Relaxed structures from a DFT study of an adlayer of Cp on Si-terminated tetragonal WSi2(112)

They can include metastable forms and reference structures, such as a clean host or a free molecule. Learned potentials proposed many of the starting structures, and made any amorphous part.

A slab (C40H40Si60W24), relaxed in rev-vdW-DF2 with the first 48 atoms held:
164
Lattice="12.8777 0 0 -3.2607 9.6582 0 0 0 27.5" pbc="T T F"
Si 3.079 3.092 6
Si 9.518 3.092 6
Si -0.154 6.311 6
Si 6.285 6.311 6
Si 3.051 9.531 6
Si 9.49 9.531 6
Si 5.51 2.3 6.67
Si 11.949 2.3 6.67
Si 2.276 5.519 6.67
Si 8.715 5.519 6.67
Si -0.957 8.739 6.67
Si 5.482 8.739 6.67
W 1.479 1.485 7.322
W 7.918 1.485 7.322
W 4.685 4.705 7.322
W 11.124 4.705 7.322
W 1.451 7.924 7.322
W 7.89 7.924 7.322
Si 3.887 0.671 7.973
Si 10.326 0.671 7.973
Si 0.654 3.89 7.973
Si 7.093 3.89 7.973
Si 3.86 7.109 7.973
Si 10.299 7.109 7.973
Si 3.085 3.098 8.643
Si 9.524 3.098 8.643
Si -0.148 6.317 8.643
Si 6.29 6.317 8.643
Si 3.057 9.537 8.643
Si 9.496 9.537 8.643
W 5.493 2.283 9.294
W 11.932 2.283 9.294
W 2.26 5.503 9.294
W 8.699 5.503 9.294
W -0.973 8.722 9.294
W 5.465 8.722 9.294
Si 1.462 1.468 9.946
Si 7.901 1.468 9.946
Si 4.668 4.688 9.946
Si 11.107 4.688 9.946
Si 1.435 7.907 9.946
Si 7.874 7.907 9.946
Si 3.893 0.676 10.616
Si 10.332 0.676 10.616
Si 0.66 3.896 10.616
Si 7.099 3.896 10.616
Si 3.866 7.115 10.616
Si 10.304 7.115 10.616
W 3.08 3.099 11.249
W -0.158 6.319 11.238
W 9.516 3.102 11.299
W 6.3 6.307 11.28
W 3.059 9.544 11.303
W 9.489 9.536 11.269
Si 11.964 2.311 11.905
Si 2.267 5.533 11.926
Si -0.945 8.739 11.904
Si 5.455 8.751 11.895
Si 5.468 2.286 12.028
Si 8.712 5.478 12
Si 7.877 7.935 12.568
Si 1.473 1.481 12.719
Si 7.889 1.496 12.719
Si 4.636 4.707 12.664
Si 11.101 4.717 12.748
Si 1.428 7.915 12.781
W 10.354 0.652 13.135
W 0.667 3.924 13.139
W 10.304 7.178 13.15
W 3.833 0.654 13.184
W 7.032 3.915 13.193
W 3.922 7.136 13.158
Si 9.68 2.912 13.837
Si 2.983 3.087 13.831
Si -0.259 6.318 13.789
Si 9.397 9.564 13.837
Si 6.291 6.258 13.858
Si 3.139 9.468 13.92
Si 5.745 8.604 14.503
Si -0.756 2.3 14.616
Si -1.241 9.062 14.586
Si 2.013 6.108 14.664
Si 8.533 6.664 14.785
Si 5.084 3.375 14.986
H 7.595 4.199 15.031
C 8.55 3.517 15.22
C 4.539 0.537 15.368
H 7.334 1.729 15.709
H 10.133 5.068 15.768
H 4.817 5.643 15.752
H 2.65 8.49 15.834
C 2.606 9.591 15.806
H 0.562 9.549 15.879
H 0.833 7.66 16.031
C 4.536 1.861 16.127
C 8.027 2.459 16.095
H 1.651 3.215 16.107
C 9.43 4.319 16.118
H -0.608 5.456 16.196
H 4.786 9.562 16.185
H 2.054 0.981 16.27
H -0.922 3.757 16.345
H 3.52 2.219 16.361
C 4.874 4.73 16.382
C 5.577 8.797 16.4
H 12.46 0.298 16.546
C -0.516 2.744 16.543
C 1.239 6.726 16.467
H 8.579 8.19 16.488
C -1.444 9.573 16.5
H -1.883 7.07 16.621
C 8.711 7.094 16.642
H 10.396 0.715 16.815
C 0.932 2.91 16.862
H 7.075 4.752 16.931
C 0.122 5.854 16.893
H 2.689 4.657 17.022
C 6.142 0.527 17.122
H 4.254 7.079 17.087
C -2.801 9.631 17.093
C 10.085 6.861 17.172
C 6.509 9.594 17.232
C 5.332 1.586 17.332
C 3.733 4.616 17.311
C 6.051 4.667 17.266
C 8.446 2.676 17.371
C 9.323 3.812 17.38
C 4.934 7.875 17.362
H 0.485 9.074 17.688
C -0.591 9.208 17.684
H 6.845 0.125 17.849
H 6.77 6.816 17.751
C 7.841 6.758 17.785
C 1.914 7.046 17.754
C 11.78 2.387 17.875
H 2.708 7.764 17.883
H 10.742 2.165 18.067
H 8.163 2.1 18.248
H 5.273 2.164 18.25
C 1.142 2.746 18.192
H 9.861 4.182 18.244
C 0.167 5.657 18.235
C -2.74 9.405 18.427
C 9.997 6.504 18.474
C 6.314 9.274 18.541
C 4.203 4.495 18.589
C 5.645 4.519 18.561
C 5.324 8.216 18.623
H 2.098 2.832 18.704
C -0.125 2.453 18.82
H -0.496 5.014 18.805
C 1.272 6.413 18.772
C -1.369 9.155 18.795
C 8.602 6.442 18.861
H -2.038 6.353 19.144
H 9.29 9.403 19.109
H 10.084 0.066 19.395
H 6.3 4.44 19.429
H 3.592 4.417 19.488
H 5.001 7.721 19.54
H 1.535 6.484 19.829
H -1.01 8.94 19.802
H -0.27 2.28 19.888
H 8.229 6.183 19.853
